Relaxed crystal structures

SrNH (Pnma), relaxed in r2SCAN:
{"group": "Pnma", "cell": {"a": 7.614, "b": 4.031, "c": 5.484}, "sites": [["Sr", "4c", 0.1006, 0.25, 0.2523], ["N", "4c", 0.1244, 0.25, 0.724], ["H", "4c", 0.2276, 0.25, 0.8441]]}

SrOsO4(OH)2 (P1), relaxed in r2SCAN:
{"group": "P1", "cell": {"a": 5.449, "b": 6.096, "c": 5.468, "alpha": 65.01, "beta": 63.01, "gamma": 66.06}, "sites": [["Sr", "1a", 0.5, 0.5, 0.5], ["Os", "1a", 0.9787, -0.0042, 0.9882], ["O", "1a", 0.8672, 0.1675, 0.2979], ["O", "1a", 0.3422, 0.8213, 0.0984], ["O", "1a", 0.1126, 0.8288, 0.7404], ["O", "1a", 0.6494, 0.1795, 0.9445], ["O", "1a", 0.1648, 0.2289, 0.7628], ["O", "1a", 0.8621, 0.7514, 0.2946], ["H", "1a", 0.964, 0.0427, 0.4303], ["H", "1a", 0.4487, 0.946, 0.0069]]}

SrOsF8 (P-42m), relaxed in r2SCAN:
{"group": "P-42m", "cell": {"a": 4.971, "c": 5.094}, "sites": [["Os", "1a", 0, 0, 0], ["Sr", "1b", 0.5, 0.5, 0.5], ["F", "4n", 0.168, 0.168, 0.2968], ["F", "4n", 0.2609, 0.2609, 0.8648]]}

Sr2(HF2)F5 (P-3m1), relaxed in r2SCAN:
{"group": "P-3m1", "cell": {"a": 4.084, "c": 11.342}, "sites": [["Sr", "2d", "1/3", "2/3", 0.23], ["F", "2d", "2/3", "1/3", 0.2269], ["H", "1a", 0, 0, 0], ["F", "2c", 0, 0, 0.1001], ["F", "1b", 0, 0, 0.5], ["F", "2c", 0, 0, 0.3499]]}
